Relaxed point defects in TiNbSbO6 (Cc)

Each is one defect in a periodic cell, named by the atoms that it adds and removes. Nearby atoms may have rearranged, and its site needn't be the most stable one. Unless it was free, the lattice is the bulk crystal's, which may come from another functional.

Sb in place of one O atom (Nb8O47Sb9Ti8, charge +2, atomic moments summing to 0.9 μB), loosely relaxed in r2SCAN:
72
Lattice="-8.0962 -2.433 -5.5504 -8.4651 -2.433 5.4961 -8.2807 7.2989 -0.0272" pbc="T T T"
O -11.729 0.208 -4.729
Nb -13.43 1.162 -4.607
Sb -16.437 3.457 -4.191
Ti -10.845 -1.293 -3.792
O -12.834 2.782 -3.65
Sb -8.807 1.714 -3.475
O -17.561 2.033 -3.308
O -9.315 -0.262 -3.249
O -14.197 0.203 -3.204
O -14.352 5.129 -3.175
O -10.435 -2.605 -2.429
O -15.359 2.811 -2.384
O -10.549 2.261 -2.346
O -7.017 0.366 -2.232
O -15.381 -1.966 -2.111
Nb -13.361 -1.212 -1.979
O -20.111 2.167 -2.037
O -11.858 4.619 -2.026
O -11.755 -0.241 -1.921
Nb -5.298 1.212 -1.804
Nb -13.615 3.669 -1.845
Sb -16.556 1.393 -1.537
Sb -8.253 -0.949 -1.427
Sb -8.167 3.908 -1.298
Ti -19.321 3.727 -1.065
O -12.882 -2.799 -0.927
O -12.927 2.136 -0.873
Ti -11.121 6.048 -0.887
O -17.711 -2.398 -0.752
O -4.584 -0.323 -0.825
Ti -11.05 1.329 -0.848
O -17.677 2.757 -0.576
O -9.335 0.487 -0.505
O -9.382 5.309 -0.518
O -14.239 -0.328 -0.433
O -22.613 2.108 -0.399
O -6.045 2.295 -0.45
O -14.353 4.643 -0.426
Sb -15.702 -1.831 -0.075
O -10.582 -2.305 0.335
O -2.201 0.15 0.378
O -15.453 1.972 0.364
O -10.559 2.627 0.436
O -7.14 -0.37 0.501
O -7.143 4.517 0.454
O -18.654 -0.053 0.591
O -20.18 2.651 0.709
O -11.914 0.284 0.752
O -11.908 5.115 0.769
Nb -13.699 -3.769 0.909
Nb -5.409 -1.309 0.966
Nb -13.685 1.187 0.957
Sb -16.664 3.327 1.232
Sb -8.358 0.949 1.41
Ti -11.276 -1.306 1.652
Ti -19.526 1.263 1.745
O -12.961 -2.131 1.903
O -4.661 0.299 1.878
O -12.958 2.705 1.907
Ti -11.133 3.561 1.865
O -9.462 -0.559 2.126
O -17.801 2.013 2.212
O -14.43 0.163 2.29
O -14.415 5.065 2.357
O -15.486 2.744 3.144
O -10.634 -2.545 3.214
O -10.592 2.276 3.232
O -12.019 -0.232 3.51
Nb -13.742 3.667 3.718
Sb -8.953 -1.575 3.802
Ti -11.211 1.172 4.527
O -12.952 2.13 4.7

Sb in place of one O atom (Nb8O47Sb9Ti8, charge +4, atomic moments summing to 0.7 μB), loosely relaxed in r2SCAN:
72
Lattice="-8.0962 -2.433 -5.5504 -8.4651 -2.433 5.4961 -8.2807 7.2989 -0.0272" pbc="T T T"
O -11.788 0.185 -4.77
Nb -13.445 1.17 -4.57
Sb -16.475 3.486 -4.241
Ti -10.922 -1.31 -3.748
O -12.855 2.789 -3.635
Sb -9.106 1.655 -3.53
O -9.389 -0.287 -3.279
O -17.569 2.035 -3.349
O -14.244 0.186 -3.21
O -14.358 5.089 -3.21
O -10.415 -2.627 -2.45
O -15.376 2.802 -2.389
O -6.938 0.346 -2.341
O -10.6 2.209 -2.325
O -20.17 2.21 -2.068
O -11.894 4.645 -2.073
Nb -13.498 -1.3 -1.96
O -11.852 -0.311 -1.973
Nb -13.683 3.633 -1.844
Nb -5.208 1.249 -1.698
Sb -16.618 1.362 -1.596
Sb -8.149 -0.978 -1.431
Sb -8.142 3.869 -1.264
Ti -19.281 3.701 -1.11
O -12.915 -2.798 -0.852
O -12.985 2.073 -0.861
Ti -10.994 6.21 -0.943
O -4.558 -0.304 -0.808
Ti -11.057 1.147 -0.79
O -17.695 -2.116 -0.723
O -9.349 0.426 -0.601
O -17.661 2.761 -0.606
O -6.112 2.348 -0.49
O -14.387 4.642 -0.454
O -9.371 5.276 -0.514
O -14.353 -0.37 -0.441
O -22.681 2.286 -0.428
O -10.584 -2.323 0.332
O -7.109 -0.37 0.359
O -2.218 0.154 0.401
O -15.447 1.96 0.43
O -10.635 2.535 0.429
O -7.142 4.538 0.438
O -18.787 -0.038 0.596
O -20.06 2.578 0.647
O -11.95 0.206 0.725
O -11.934 5.073 0.74
Sb -15.174 -1.64 0.92
Nb -13.659 1.289 0.894
Nb -13.478 -3.918 0.973
Nb -5.373 -1.364 0.974
Sb -8.236 1.002 1.33
Sb -16.677 3.324 1.269
Ti -11.163 -1.337 1.683
Ti -11.127 3.571 1.817
O -12.932 -2.232 1.919
O -4.687 0.25 1.898
Ti -19.555 1.304 1.936
O -12.991 2.684 1.954
O -9.469 -0.429 2.089
O -14.431 -0.1 2.073
O -17.797 1.942 2.208
O -14.488 5.009 2.307
O -7.267 0.331 3.109
O -10.561 -2.498 3.188
O -10.613 2.382 3.245
O -15.486 2.72 3.166
O -12.056 -0.178 3.472
Sb -8.666 -1.1 3.824
Nb -13.776 3.689 3.754
Ti -11.179 1.238 4.539
O -13.025 2.201 4.715

Sb in place of one Ti atom (Nb8O48Sb9Ti7, charge +1), loosely relaxed in r2SCAN:
72
Lattice="-8.0962 -2.433 -5.5504 -8.4651 -2.433 5.4961 -8.2807 7.2989 -0.0272" pbc="T T T"
O -11.751 0.271 -4.719
Nb -13.48 1.169 -4.548
Sb -16.419 3.424 -4.235
Ti -10.958 -1.297 -3.756
O -12.822 2.762 -3.64
O -9.296 -0.414 -3.282
O -17.572 2.033 -3.308
O -14.264 0.233 -3.16
O -14.266 5.094 -3.176
O -10.516 -2.624 -2.394
O -7.076 0.383 -2.352
O -10.493 2.262 -2.397
O -15.358 2.822 -2.387
O -20.099 2.1 -2.04
O -11.854 4.618 -1.958
O -11.855 -0.251 -1.937
Nb -13.545 -1.184 -1.818
Nb -5.291 1.258 -1.758
Nb -13.559 3.705 -1.802
Sb -8.277 -0.975 -1.451
Sb -16.487 1.449 -1.43
Sb -8.3 3.867 -1.436
Ti -11.043 1.34 -0.965
Ti -19.329 3.749 -0.995
Ti -11.049 6.175 -0.985
O -12.917 -2.786 -0.897
O -12.906 2.127 -0.862
O -4.63 -0.332 -0.841
O -17.679 -2.04 -0.546
O -9.398 0.409 -0.528
O -17.672 2.833 -0.55
O -9.397 5.272 -0.525
O -14.35 -0.231 -0.416
O -22.649 2.198 -0.416
O -6.07 2.202 -0.37
O -14.346 4.648 -0.404
O -18.872 0.179 0.332
O -15.434 -2.807 0.379
O -10.59 -2.25 0.366
O -7.178 -0.376 0.426
O -2.309 0.195 0.391
O -15.445 2.056 0.381
O -10.515 2.636 0.358
O -7.156 4.49 0.397
O -11.931 0.279 0.829
O -20.227 2.69 0.754
O -11.923 5.142 0.806
Nb -13.671 1.115 0.938
Nb -13.651 -3.68 0.975
Nb -5.451 -1.23 0.98
Sb -16.623 -1.457 1.303
Sb -8.384 1.005 1.327
Sb -16.658 3.41 1.272
Ti -19.428 1.126 1.738
Ti -11.134 -1.297 1.793
O -12.999 -2.1 1.884
O -4.727 0.334 1.9
O -13.014 2.757 1.876
Sb -11.214 3.623 1.86
O -9.486 -0.404 2.237
O -17.771 2.028 2.209
O -14.445 0.224 2.36
O -14.397 5.092 2.37
O -10.675 -2.612 3.128
O -10.636 2.205 3.117
O -15.54 2.799 3.142
O -7.26 0.4 3.165
O -12.035 -0.27 3.582
Nb -13.848 3.645 3.758
Sb -8.423 -0.969 4.084
Ti -11.233 1.275 4.56
O -13.089 2.105 4.641

Sb in place of one Ti atom (Nb8O48Sb9Ti7, charge -1), loosely relaxed in r2SCAN:
72
Lattice="-8.0962 -2.433 -5.5504 -8.4651 -2.433 5.4961 -8.2807 7.2989 -0.0272" pbc="T T T"
O -11.756 0.281 -4.692
Nb -13.475 1.17 -4.543
Sb -16.358 3.431 -4.19
Ti -10.976 -1.288 -3.718
O -12.815 2.766 -3.619
O -9.3 -0.442 -3.289
O -17.406 1.994 -3.29
O -14.278 0.272 -3.144
O -14.24 5.118 -3.121
O -10.533 -2.649 -2.409
O -7.108 0.376 -2.368
O -10.48 2.215 -2.442
O -15.287 2.832 -2.352
O -11.862 -0.287 -1.971
O -20.178 2.176 -1.872
O -11.811 4.61 -1.936
Nb -13.596 -1.201 -1.816
Nb -5.323 1.3 -1.793
Nb -13.506 3.708 -1.759
Sb -8.206 -1.069 -1.497
Sb -16.468 1.452 -1.427
Sb -8.306 3.916 -1.418
Ti -11.009 1.252 -1.022
Ti -19.33 3.723 -0.985
O -12.924 -2.754 -0.869
O -4.694 -0.286 -0.927
Ti -11.075 6.235 -0.928
O -12.818 2.15 -0.792
O -9.404 0.228 -0.578
O -17.665 2.836 -0.564
O -17.692 -2.047 -0.541
O -9.443 5.273 -0.465
O -14.378 -0.208 -0.446
O -22.679 2.212 -0.384
O -6.088 2.227 -0.372
O -14.332 4.603 -0.369
O -7.193 -0.424 0.324
O -18.875 0.213 0.324
O -10.213 2.388 0.272
O -15.45 -2.796 0.393
O -10.597 -2.266 0.374
O -2.31 0.278 0.371
O -15.441 2.072 0.4
O -7.14 4.518 0.398
O -11.985 5.397 0.684
O -11.927 0.273 0.815
O -20.233 2.708 0.81
Nb -13.673 -3.691 0.974
Nb -5.44 -1.195 0.98
Nb -13.672 1.118 0.966
Sb -8.441 0.973 1.183
Sb -16.645 -1.458 1.317
Sb -16.623 3.427 1.32
Ti -19.427 1.132 1.745
Sb -11.078 3.522 1.712
Ti -11.152 -1.315 1.785
O -13.016 -2.084 1.862
O -4.766 0.393 1.887
O -13.219 2.639 2.01
O -9.488 -0.408 2.206
O -17.781 2.041 2.207
O -14.561 0.161 2.306
O -14.416 5.106 2.372
O -10.693 -2.569 3.138
O -10.547 2.142 3.15
O -7.247 0.37 3.161
O -15.641 2.898 3.197
O -12.078 -0.22 3.555
Nb -13.783 3.694 3.751
Sb -8.448 -0.956 4.067
Ti -11.243 1.298 4.55
O -13.1 2.12 4.675

Sb in place of one Nb atom (Nb7O48Sb9Ti8, charge -2), loosely relaxed in r2SCAN:
72
Lattice="-8.0962 -2.433 -5.5504 -8.4651 -2.433 5.4961 -8.2807 7.2989 -0.0272" pbc="T T T"
O -11.755 0.273 -4.676
Nb -13.475 1.147 -4.561
Sb -16.401 3.385 -4.14
Ti -10.955 -1.332 -3.715
O -12.818 2.774 -3.665
O -9.313 -0.384 -3.279
O -17.58 1.973 -3.29
O -14.247 0.206 -3.162
O -14.583 4.913 -3.077
O -10.486 -2.626 -2.404
O -7.055 0.386 -2.368
O -15.357 2.665 -2.383
O -10.49 2.286 -2.344
O -20.122 2.178 -2.025
O -11.928 4.681 -2.036
O -11.844 -0.275 -1.939
Nb -13.556 -1.195 -1.793
Nb -5.254 1.272 -1.808
Nb -13.628 3.745 -1.842
Sb -8.244 -0.967 -1.455
Sb -8.258 3.895 -1.454
Sb -16.559 1.384 -1.438
Ti -11.082 1.335 -0.991
Ti -19.336 3.706 -0.971
Ti -11.044 6.175 -0.994
O -12.899 -2.784 -0.916
O -4.659 -0.328 -0.863
O -12.923 2.098 -0.894
O -17.677 -2.029 -0.567
O -17.609 2.866 -0.606
O -9.424 5.253 -0.561
O -9.385 0.418 -0.53
O -14.336 -0.269 -0.376
O -22.679 2.127 -0.426
O -6.061 2.248 -0.394
O -14.364 4.591 -0.345
O -15.544 -2.851 0.367
O -10.593 -2.239 0.358
O -7.156 -0.37 0.406
O -18.793 0.11 0.378
O -2.335 0.204 0.376
O -15.457 2.015 0.376
O -10.578 2.633 0.381
O -7.176 4.481 0.426
O -19.974 2.583 0.636
O -11.915 0.317 0.827
O -11.937 5.138 0.792
Sb -13.726 -3.733 0.997
Nb -5.377 -1.272 0.982
Nb -13.643 1.177 0.951
Sb -16.657 -1.447 1.266
Sb -8.363 0.982 1.301
Sb -16.621 3.395 1.282
Ti -19.445 1.169 1.691
Ti -11.174 -1.293 1.77
Ti -11.146 3.569 1.786
O -12.976 -1.871 1.927
O -4.724 0.323 1.898
O -13.02 2.783 1.864
O -9.488 -0.378 2.234
O -17.735 2.006 2.199
O -14.444 0.311 2.388
O -14.449 5.132 2.375
O -10.674 -2.612 3.121
O -10.706 2.253 3.133
O -15.541 2.831 3.13
O -7.259 0.39 3.173
O -11.999 -0.233 3.663
Nb -13.744 3.703 3.723
Sb -8.447 -0.981 4.068
Ti -11.241 1.308 4.558
O -13.082 2.131 4.658

Sb in place of one Nb atom (Nb7O48Sb9Ti8, charge -1, atomic moments summing to 0.9 μB), loosely relaxed in r2SCAN:
72
Lattice="-8.0962 -2.433 -5.5504 -8.4651 -2.433 5.4961 -8.2807 7.2989 -0.0272" pbc="T T T"
O -11.753 0.263 -4.699
Nb -13.477 1.148 -4.571
Sb -16.421 3.399 -4.208
Ti -10.968 -1.316 -3.721
O -12.817 2.756 -3.66
O -9.311 -0.403 -3.278
O -17.578 2.018 -3.307
O -14.276 0.225 -3.163
O -14.289 5.084 -3.192
O -10.524 -2.613 -2.377
O -10.503 2.278 -2.375
O -15.37 2.819 -2.395
O -7.09 0.389 -2.348
O -20.115 2.17 -1.979
O -11.847 4.641 -1.973
O -11.858 -0.271 -1.943
Nb -13.573 3.762 -1.862
Nb -13.577 -1.166 -1.819
Nb -5.282 1.247 -1.797
Sb -16.53 1.453 -1.467
Sb -8.268 3.883 -1.456
Sb -8.267 -0.97 -1.435
Ti -11.086 1.335 -0.991
Ti -19.332 3.714 -0.975
Ti -11.043 6.171 -0.974
O -4.64 -0.333 -0.852
O -12.916 2.123 -0.896
O -12.957 -2.786 -0.818
O -17.666 2.836 -0.557
O -17.656 -2.045 -0.548
O -9.406 0.403 -0.522
O -9.4 5.261 -0.541
O -14.35 -0.243 -0.395
O -22.614 2.19 -0.404
O -6.057 2.202 -0.389
O -14.351 4.629 -0.401
O -18.862 0.164 0.343
O -15.443 -2.837 0.412
O -10.588 -2.246 0.369
O -7.172 -0.391 0.41
O -2.321 0.186 0.403
O -15.453 2.05 0.377
O -10.583 2.619 0.385
O -7.165 4.481 0.409
O -11.938 0.268 0.822
O -20.192 2.707 0.766
O -11.937 5.131 0.815
Sb -13.684 -3.687 0.863
Nb -13.649 1.175 0.932
Nb -5.377 -1.28 0.982
Sb -16.629 -1.457 1.314
Sb -8.374 0.968 1.3
Sb -16.619 3.408 1.302
Ti -19.455 1.158 1.72
Ti -11.184 -1.326 1.782
Ti -11.143 3.559 1.795
O -13.018 -2.125 1.876
O -4.735 0.316 1.917
O -13.008 2.771 1.876
O -9.493 -0.412 2.239
O -17.756 2.022 2.201
O -14.429 0.237 2.347
O -14.439 5.104 2.371
O -10.667 -2.609 3.139
O -10.683 2.244 3.138
O -15.551 2.829 3.144
O -7.268 0.377 3.174
O -12.023 -0.272 3.594
Nb -13.731 3.675 3.71
Sb -8.464 -0.991 4.043
Ti -11.232 1.286 4.552
O -13.091 2.094 4.637

Nb in place of one Ti atom (Nb21O120Sb20Ti19, charge +1), loosely relaxed in r2SCAN:
180
Lattice="7.9117 -2.433 11.0737 8.6496 2.433 -11.0193 8.2807 12.1648 0.0272" pbc="T T T"
O 9.776 4.483 -10.582
Sb 16.882 13.119 -9.636
Ti 14.068 10.864 -9.187
O 15.729 11.752 -8.724
O 10.771 2.663 -8.602
O 10.776 7.529 -8.602
O 9.689 5.266 -7.816
O 14.526 9.553 -7.832
O 17.953 12.552 -7.796
O 13.187 7.041 -7.385
O 13.17 11.902 -7.378
Nb 11.482 6.135 -7.225
Sb 16.778 11.186 -6.877
Sb 8.556 3.906 -6.846
Ti 13.979 8.606 -6.423
Ti 13.963 13.429 -6.38
O 12.115 4.535 -6.315
O 12.113 9.401 -6.318
O 15.636 7.711 -5.966
O 15.63 12.561 -5.957
O 10.677 2.21 -5.843
O 10.681 7.067 -5.838
O 6.142 2.604 -5.091
O 9.583 4.491 -5.051
O 14.434 5.05 -5.075
O 14.431 9.917 -5.068
O 17.862 11.778 -5.037
O 13.092 2.693 -4.619
O 13.086 7.565 -4.623
O 13.081 12.433 -4.628
Nb 11.387 3.6 -4.465
Nb 11.37 8.474 -4.468
Nb 19.652 10.906 -4.446
Sb 8.411 0.974 -4.137
Sb 8.396 5.859 -4.129
Sb 16.679 8.275 -4.125
Ti 13.888 1.126 -3.669
Ti 5.591 3.566 -3.692
Ti 13.886 6.003 -3.673
Ti 13.881 10.864 -3.66
O 12.026 5.194 -3.557
O 12.021 10.064 -3.556
O 20.305 12.495 -3.53
O 7.255 4.463 -3.232
O 15.544 6.892 -3.206
O 15.542 11.761 -3.201
O 10.593 2.661 -3.079
O 10.583 7.528 -3.08
O 18.869 9.961 -3.054
O 10.579 12.396 -3.073
O 6.058 2.257 -2.336
O 14.348 4.687 -2.312
O 9.479 5.255 -2.305
O 17.766 7.679 -2.279
O 14.34 9.553 -2.309
O 9.487 10.118 -2.3
O 22.621 11.957 -2.297
O 17.771 12.553 -2.275
O 13 2.164 -1.851
O 4.708 4.602 -1.89
O 12.992 7.035 -1.861
O 12.988 11.902 -1.862
O 21.268 9.449 -1.849
Nb 11.286 1.258 -1.707
Nb 11.279 6.129 -1.712
Nb 19.536 8.536 -1.699
Nb 11.276 10.988 -1.702
Sb 8.287 3.895 -1.403
Sb 16.582 6.317 -1.357
Sb 8.314 8.751 -1.382
Sb 16.588 11.186 -1.365
Ti 5.509 1.299 -0.934
Ti 13.794 3.746 -0.909
Ti 5.506 6.166 -0.933
Ti 13.793 8.598 -0.904
Ti 22.06 10.972 -0.929
O 3.649 2.102 -0.822
O 11.926 4.535 -0.797
O 20.203 6.965 -0.775
O 11.929 9.397 -0.794
O 20.222 11.828 -0.772
O 7.17 0.404 -0.473
O 7.164 5.275 -0.471
O 15.454 2.846 -0.425
O 15.45 7.701 -0.444
O 10.507 2.199 -0.31
O 18.769 4.627 -0.283
O 10.496 7.058 -0.314
O 18.77 9.488 -0.298
O 10.494 11.93 -0.311
O 14.261 0.177 0.412
O 5.971 2.612 0.422
O 5.96 7.479 0.426
O 9.375 4.489 0.462
O 14.249 5.049 0.452
O 17.676 6.905 0.485
O 9.4 9.333 0.46
O 14.247 9.909 0.452
O 17.676 11.773 0.479
O 4.626 0.262 0.875
O 12.887 2.716 0.901
O 4.617 5.129 0.869
O 12.904 7.557 0.904
O 21.183 10.002 0.925
Nb 2.917 1.167 1.029
Nb 11.117 3.646 1.047
Nb 19.468 6.041 1.081
Nb 11.192 8.464 1.056
Nb 19.45 10.87 1.059
Sb 8.208 0.966 1.365
Sb 16.562 3.444 1.401
Sb 8.192 5.861 1.384
Sb 16.495 8.265 1.405
Ti 5.417 3.563 1.824
Nb 13.703 1.162 1.865
O 3.561 2.762 1.941
Ti 13.702 5.993 1.861
Ti 13.7 10.856 1.858
O 11.811 0.321 1.966
O 11.835 5.194 1.962
O 20.118 7.632 1.993
O 11.837 10.059 1.968
O 7.079 -0.413 2.291
O 15.395 2.067 2.326
O 7.074 4.464 2.289
O 15.36 6.882 2.322
O 10.412 2.666 2.45
O 10.401 7.526 2.445
O 18.677 9.958 2.469
O 14.164 -0.201 3.235
O 9.295 0.382 3.224
O 5.879 2.253 3.183
O 14.144 4.669 3.216
O 9.298 5.257 3.212
O 14.158 9.546 3.215
O 17.584 7.683 3.25
O 4.529 -0.264 3.637
O 12.795 2.147 3.662
O 12.805 7.027 3.664
Nb 11.048 1.245 3.837
Nb 11.089 6.124 3.818
Nb 19.367 8.552 3.845
Nb 11.098 10.993 3.816
Sb 8.122 3.897 4.136
Sb 16.408 6.322 4.174
Sb 16.392 11.181 4.168
Ti 5.33 1.304 4.587
Ti 13.605 3.736 4.634
Ti 13.606 8.592 4.618
O 11.741 -0.331 4.73
O 11.737 4.524 4.722
O 11.743 9.4 4.728
O 6.985 0.404 5.055
O 15.271 2.839 5.09
O 15.265 7.702 5.083
O 10.283 2.192 5.223
O 10.308 7.062 5.21
O 18.588 9.499 5.235
O 9.207 -0.39 5.983
O 9.211 4.48 5.98
O 14.062 5.047 5.972
O 17.494 6.91 6.011
O 14.064 9.914 5.971
O 12.707 2.693 6.418
O 12.715 7.561 6.424
Nb 10.985 -1.261 6.583
Nb 10.994 3.607 6.577
Sb 8.03 0.974 6.904
Sb 16.314 8.27 6.931
Ti 13.515 6 7.381
O 11.647 0.328 7.492
O 11.65 5.195 7.487
O 6.894 -0.412 7.819
O 15.174 6.886 7.843
O 10.216 2.666 7.971
O 9.117 0.392 8.746
O 13.966 4.681 8.733
Nb 10.907 1.26 9.342
Sb 7.941 -0.966 9.667
O 15.077 7.694 10.6

Ti in place of one Nb atom (Nb19O120Sb20Ti21, charge -1), loosely relaxed in r2SCAN:
180
Lattice="7.9117 -2.433 11.0737 8.6496 2.433 -11.0193 8.2807 12.1648 0.0272" pbc="T T T"
O 9.786 4.457 -10.571
Sb 16.885 13.156 -9.637
Ti 14.069 10.87 -9.192
O 15.729 11.77 -8.735
O 10.829 2.667 -8.649
O 10.77 7.527 -8.619
O 9.664 5.25 -7.812
O 14.524 9.557 -7.834
O 17.944 12.568 -7.806
O 13.179 7.035 -7.389
O 13.173 11.904 -7.386
Nb 11.478 6.098 -7.269
Sb 8.489 3.888 -6.903
Sb 16.777 11.2 -6.886
Ti 13.975 8.599 -6.431
Ti 13.969 13.466 -6.42
O 12.121 4.532 -6.311
O 12.113 9.401 -6.329
O 15.634 7.705 -5.97
O 15.63 12.572 -5.969
O 10.677 2.214 -5.853
O 10.702 7.063 -5.871
O 6.141 2.607 -5.085
O 9.576 4.477 -5.058
O 14.439 5.049 -5.061
O 14.426 9.912 -5.074
O 17.854 11.784 -5.043
O 13.087 2.697 -4.615
O 13.09 7.56 -4.624
O 13.078 12.426 -4.625
Nb 11.373 3.601 -4.476
Nb 11.368 8.459 -4.485
Nb 19.662 10.925 -4.474
Sb 8.396 0.972 -4.145
Sb 8.398 5.835 -4.142
Sb 16.684 8.273 -4.123
Ti 13.899 1.133 -3.662
Ti 5.594 3.552 -3.672
Ti 13.884 5.998 -3.661
Ti 13.867 10.856 -3.666
O 12.024 5.192 -3.558
O 12.017 10.049 -3.567
O 20.306 12.501 -3.533
O 7.258 4.452 -3.227
O 15.544 6.895 -3.204
O 15.536 11.755 -3.208
O 10.584 2.661 -3.085
O 10.58 7.519 -3.092
O 18.882 9.97 -3.077
O 10.581 12.395 -3.075
O 6.031 2.249 -2.313
O 14.343 4.683 -2.302
O 9.481 5.248 -2.299
O 17.765 7.694 -2.277
O 14.338 9.547 -2.313
O 9.481 10.128 -2.297
O 22.619 11.976 -2.282
O 17.763 12.553 -2.279
O 12.993 2.168 -1.856
O 4.705 4.604 -1.886
O 12.99 7.034 -1.861
O 12.991 11.894 -1.866
O 21.277 9.47 -1.836
Nb 11.28 1.26 -1.718
Nb 11.279 6.126 -1.713
Nb 19.558 8.572 -1.698
Nb 11.265 11.008 -1.684
Sb 8.302 3.885 -1.381
Sb 16.592 6.33 -1.353
Sb 8.31 8.766 -1.383
Sb 16.583 11.193 -1.362
Ti 5.476 1.287 -0.897
Ti 13.802 3.728 -0.898
Ti 5.503 6.168 -0.935
Ti 13.785 8.611 -0.9
Ti 22.074 11.034 -0.875
O 3.643 2.108 -0.795
O 11.93 4.533 -0.799
O 20.206 6.979 -0.777
O 11.921 9.393 -0.798
O 20.208 11.834 -0.774
O 7.166 0.404 -0.467
O 7.164 5.271 -0.474
O 15.459 2.833 -0.435
O 15.447 7.711 -0.442
O 10.496 2.198 -0.323
O 18.759 4.648 -0.298
O 10.493 7.064 -0.322
O 18.773 9.506 -0.302
O 10.533 11.95 -0.296
O 5.984 2.609 0.432
O 5.963 7.483 0.424
O 14.239 9.93 0.439
O 14.243 0.184 0.455
O 9.388 4.474 0.46
O 14.245 5.048 0.453
O 17.671 6.924 0.485
O 9.398 9.351 0.459
O 17.677 11.78 0.481
O 4.612 0.278 0.875
O 12.9 2.697 0.902
O 4.612 5.128 0.866
O 12.902 7.561 0.898
O 21.178 9.998 0.925
Ti 2.911 1.176 1.012
Nb 11.184 3.606 1.044
Nb 19.467 6.042 1.071
Nb 11.19 8.473 1.051
Nb 19.464 10.908 1.073
Sb 8.217 0.982 1.366
Sb 16.538 3.382 1.414
Sb 8.202 5.828 1.385
Sb 16.489 8.282 1.404
Ti 5.377 3.531 1.828
Ti 13.673 10.93 1.815
Ti 13.699 1.136 1.862
O 3.557 2.735 1.938
Ti 13.698 5.997 1.858
O 11.835 0.329 1.965
O 11.835 5.195 1.959
O 20.119 7.633 1.989
O 11.847 10.052 1.961
O 7.083 -0.399 2.284
O 15.358 2.02 2.325
O 7.063 4.451 2.295
O 15.356 6.894 2.314
O 10.404 2.665 2.438
O 10.393 7.528 2.434
O 18.68 9.964 2.463
O 14.147 -0.179 3.222
O 9.301 0.39 3.218
O 5.89 2.248 3.199
O 14.147 4.684 3.217
O 9.297 5.25 3.217
O 17.579 7.688 3.245
O 14.152 9.574 3.201
O 4.553 -0.259 3.643
O 12.803 2.168 3.663
O 12.801 7.039 3.653
Nb 11.088 1.259 3.813
Nb 11.094 6.128 3.808
Nb 19.372 8.559 3.835
Nb 11.087 11.061 3.758
Sb 8.113 3.886 4.126
Sb 16.397 6.329 4.168
Sb 16.395 11.191 4.154
Ti 5.334 1.3 4.599
Ti 13.599 3.732 4.621
Ti 13.592 8.636 4.591
O 11.738 -0.331 4.728
O 11.74 4.534 4.723
O 11.737 9.427 4.705
O 6.992 0.406 5.057
O 15.259 2.834 5.084
O 15.26 7.716 5.07
O 10.306 2.196 5.205
O 10.305 7.07 5.194
O 18.589 9.494 5.231
O 9.213 -0.395 5.985
O 9.208 4.476 5.983
O 14.057 5.047 5.975
O 17.484 6.907 6.008
O 14.067 9.924 5.973
O 12.711 2.692 6.429
O 12.714 7.567 6.419
Nb 10.994 -1.264 6.579
Nb 10.997 3.598 6.58
Sb 8.036 0.96 6.915
Sb 16.306 8.275 6.921
Ti 13.508 6.003 7.376
O 11.642 0.326 7.498
O 11.652 5.197 7.484
O 6.902 -0.417 7.825
O 15.173 6.891 7.837
O 10.219 2.66 7.969
O 13.966 4.686 8.736
O 9.126 0.383 8.757
Nb 10.911 1.242 9.361
Sb 7.983 -0.981 9.714
O 15.083 7.71 10.604
